Relaxed structures: Pb(111) on MgCO3(10−14) (calcite structure)

The metal film is strained to fit the substrate, and the learned potential PET-MAD placed it. DFT then relaxed the substrate's upper half and the film's two nearest planes, with the rest of the film rigid.

The strained film alone (48 Pb atoms), relaxed in r2SCAN+rVV10:
48
Lattice="-6.1464 -3.9045 0 9.9212 -15.6179 0 0 0 32.2872" pbc="T T F"
Pb 4.122 -8.28 18.248
Pb 4.409 -19.07 18.263
Pb 7.447 -17.101 18.271
Pb 4.288 -15.475 18.269
Pb 1.143 -13.791 18.282
Pb 7.378 -13.482 18.274
Pb 4.181 -11.863 18.275
Pb 1.014 -10.211 18.25
Pb -2.202 -8.637 18.266
Pb 0.928 -6.665 18.283
Pb -2.32 -5.029 18.266
Pb 0.721 -3.087 18.265
Pb 3.301 -17.275 20.939
Pb 6.382 -15.314 20.937
Pb 3.187 -13.666 20.928
Pb 6.249 -11.716 20.904
Pb 3.069 -10.095 20.938
Pb -0.129 -8.474 20.911
Pb -3.327 -6.852 20.92
Pb 2.959 -6.531 20.922
Pb -0.264 -4.902 20.94
Pb -3.448 -3.275 20.92
Pb -0.375 -1.313 20.931
Pb -0.002 -12.048 20.954
Pb 5.318 -17.052 23.787
Pb 2.128 -15.425 23.787
Pb 8.391 -15.1 23.787
Pb 5.201 -13.473 23.787
Pb 2.011 -11.846 23.787
Pb -1.179 -10.22 23.787
Pb 5.084 -9.894 23.787
Pb 1.894 -8.267 23.787
Pb -1.296 -6.64 23.787
Pb -4.486 -5.014 23.787
Pb 1.777 -4.688 23.787
Pb -1.413 -3.061 23.787
Pb 4.332 -18.896 26.647
Pb 7.406 -16.944 26.647
Pb 4.216 -15.317 26.647
Pb 1.025 -13.69 26.647
Pb 7.289 -13.365 26.647
Pb 4.099 -11.738 26.647
Pb 0.908 -10.111 26.647
Pb -2.282 -8.484 26.647
Pb 3.982 -8.159 26.647
Pb 0.792 -6.532 26.647
Pb -2.399 -4.905 26.647
Pb 0.675 -2.953 26.647

The substrate's slab alone (32 C, 32 Mg and 96 O atoms), relaxed in r2SCAN+rVV10:
160
Lattice="-6.1464 -3.9045 0 9.9212 -15.6179 0 0 0 32.2872" pbc="T T F"
O 4.841 -15.257 5.5
O 8.68 -14.511 5.5
O 2.36 -11.353 5.5
O 6.199 -10.607 5.5
O -0.12 -7.448 5.5
O 3.719 -6.702 5.5
O -2.6 -3.544 5.5
O 1.239 -2.798 5.5
O 6.601 -16.48 6.12
O 2.175 -16.302 6.12
O 4.121 -12.575 6.12
O -0.305 -12.398 6.12
O 1.641 -8.671 6.12
O -2.785 -8.493 6.12
O -0.839 -4.767 6.12
O -5.265 -4.589 6.12
C 2.866 -17.406 6.169
C 5.896 -15.386 6.169
C 0.385 -13.501 6.169
C 3.416 -11.482 6.169
C -2.095 -9.597 6.169
C 0.936 -7.577 6.169
C -4.575 -5.692 6.169
C -1.545 -3.673 6.169
Mg 8.696 -16.354 6.333
Mg 3.18 -14.46 6.333
Mg 6.216 -12.449 6.333
Mg 0.7 -10.555 6.333
Mg 3.736 -8.545 6.333
Mg -1.781 -6.651 6.333
Mg 1.256 -4.64 6.333
Mg -4.261 -2.746 6.333
O 3.915 -17.442 6.952
O 6.31 -14.421 6.953
O 1.434 -13.537 6.952
O 3.829 -10.517 6.953
O -1.046 -9.633 6.952
O 1.349 -6.612 6.953
O -3.526 -5.728 6.952
O -1.131 -2.708 6.953
O 8.619 -15.671 8.246
O 3.766 -14.821 8.247
O 6.139 -11.766 8.246
O 1.286 -10.917 8.247
O 3.659 -7.862 8.246
O -1.194 -7.012 8.247
O 1.178 -3.957 8.246
O -3.675 -3.108 8.247
Mg 3.818 -16.771 8.938
Mg 6.876 -14.795 8.938
Mg 1.338 -12.867 8.938
Mg 4.396 -10.891 8.938
Mg -1.143 -8.962 8.938
Mg 1.916 -6.986 8.938
Mg -3.623 -5.058 8.938
Mg -0.565 -3.082 8.938
O 5.911 -16.649 8.958
C 9.669 -15.774 8.981
C 4.12 -13.827 8.982
O 7.876 -12.953 8.958
O 3.431 -12.744 8.958
C 7.189 -11.869 8.981
C 1.639 -9.923 8.982
O 5.396 -9.048 8.958
O 0.95 -8.84 8.958
C 4.709 -7.965 8.981
C -0.841 -6.018 8.982
O 2.916 -5.144 8.958
O -1.53 -4.935 8.958
C 2.228 -4.06 8.981
C -3.321 -2.114 8.982
O 0.435 -1.239 8.958
O 3.877 -18.697 9.723
O 1.397 -14.792 9.723
O 5.159 -13.924 9.723
O -1.084 -10.888 9.723
O 2.678 -10.02 9.723
O -3.564 -6.983 9.723
O 0.198 -6.115 9.723
O -2.282 -2.211 9.723
O 3.737 -16.057 10.908
O 7.488 -15.172 10.908
O 1.257 -12.153 10.908
O 5.007 -11.268 10.908
O -1.224 -8.248 10.908
O 2.527 -7.363 10.908
O -3.704 -4.344 10.908
O 0.047 -3.459 10.908
O 5.461 -17.231 11.691
Mg 7.552 -17.102 11.707
C 4.77 -16.149 11.659
Mg 2.017 -15.179 11.707
C 7.844 -14.198 11.659
O 2.98 -13.326 11.691
Mg 5.072 -13.197 11.707
O 7.158 -13.113 11.691
C 2.29 -12.245 11.659
Mg -0.463 -11.274 11.707
C 5.364 -10.293 11.659
O 0.5 -9.422 11.691
Mg 2.592 -9.293 11.707
O 4.678 -9.209 11.691
C -0.19 -8.34 11.659
Mg -2.943 -7.37 11.707
C 2.883 -6.389 11.659
O -1.98 -5.517 11.691
Mg 0.111 -5.389 11.707
O 2.198 -5.304 11.691
C -2.671 -4.436 11.659
Mg -5.423 -3.466 11.707
C 0.403 -2.484 11.659
O -0.283 -1.4 11.691
O 5.116 -15.154 12.395
O 8.892 -14.308 12.395
O 2.636 -11.25 12.395
O 6.411 -10.403 12.395
O 0.156 -7.345 12.395
O 3.931 -6.499 12.395
O -2.325 -3.441 12.395
O 1.451 -2.594 12.395
O 7.452 -16.436 13.69
O 2.577 -15.553 13.69
O 4.971 -12.531 13.69
O 0.097 -11.649 13.69
O 2.491 -8.627 13.69
O -2.383 -7.744 13.69
O 0.011 -4.723 13.69
O -4.863 -3.84 13.69
Mg 2.668 -17.527 14.308
Mg 5.703 -15.515 14.308
Mg 0.188 -13.623 14.308
Mg 3.223 -11.61 14.308
Mg -2.292 -9.718 14.308
Mg 0.743 -7.706 14.308
Mg -4.772 -5.814 14.308
Mg -1.738 -3.801 14.308
O 4.763 -17.4 14.523
C 8.499 -16.473 14.474
C 2.989 -14.589 14.474
O 6.709 -13.673 14.523
O 2.283 -13.495 14.523
C 6.019 -12.569 14.474
C 0.509 -10.684 14.474
O 4.228 -9.768 14.523
O -0.198 -9.591 14.523
C 3.539 -8.664 14.474
C -1.972 -6.78 14.474
O 1.748 -5.864 14.523
O -2.678 -5.687 14.523
C 1.059 -4.76 14.474
C -4.452 -2.875 14.474
O -0.732 -1.959 14.523
O 8.831 -15.464 15.145
O 4.043 -14.717 15.144
O 6.351 -11.56 15.145
O 1.563 -10.812 15.144
O 3.871 -7.655 15.145
O -0.917 -6.908 15.144
O 1.391 -3.751 15.145
O -3.398 -3.004 15.144

The strained film alone (48 Pb atoms), relaxed in r2SCAN+rVV10:
48
Lattice="-6.1464 -3.9045 0 9.9212 -15.6179 0 0 0 32.2872" pbc="T T F"
Pb 4.433 -19.026 17.6
Pb 7.506 -17.074 17.6
Pb 4.316 -15.447 17.6
Pb 1.126 -13.82 17.6
Pb 7.389 -13.495 17.6
Pb 4.199 -11.868 17.6
Pb 1.009 -10.241 17.6
Pb -2.181 -8.614 17.6
Pb 4.082 -8.289 17.6
Pb 0.892 -6.662 17.6
Pb -2.298 -5.035 17.6
Pb 0.775 -3.083 17.6
Pb 3.319 -17.27 20.247
Pb 6.392 -15.318 20.247
Pb 3.202 -13.691 20.247
Pb 0.012 -12.064 20.247
Pb 6.275 -11.738 20.247
Pb 3.085 -10.112 20.247
Pb -0.105 -8.485 20.247
Pb -3.295 -6.858 20.247
Pb 2.968 -6.532 20.247
Pb -0.222 -4.906 20.247
Pb -3.412 -3.279 20.247
Pb -0.339 -1.327 20.247
Pb 5.376 -17.112 23.104
Pb 2.186 -15.486 23.104
Pb 8.449 -15.16 23.104
Pb 5.259 -13.533 23.104
Pb 2.069 -11.906 23.104
Pb -1.122 -10.28 23.104
Pb 5.142 -9.954 23.104
Pb 1.952 -8.327 23.104
Pb -1.238 -6.7 23.104
Pb -4.429 -5.074 23.104
Pb 1.835 -4.748 23.104
Pb -1.355 -3.121 23.104
Pb 4.39 -18.956 25.964
Pb 7.463 -17.004 25.964
Pb 4.273 -15.377 25.964
Pb 1.083 -13.75 25.964
Pb 7.346 -13.425 25.964
Pb 4.156 -11.798 25.964
Pb 0.966 -10.171 25.964
Pb -2.224 -8.544 25.964
Pb 4.039 -8.219 25.964
Pb 0.849 -6.592 25.964
Pb -2.341 -4.965 25.964
Pb 0.732 -3.013 25.964
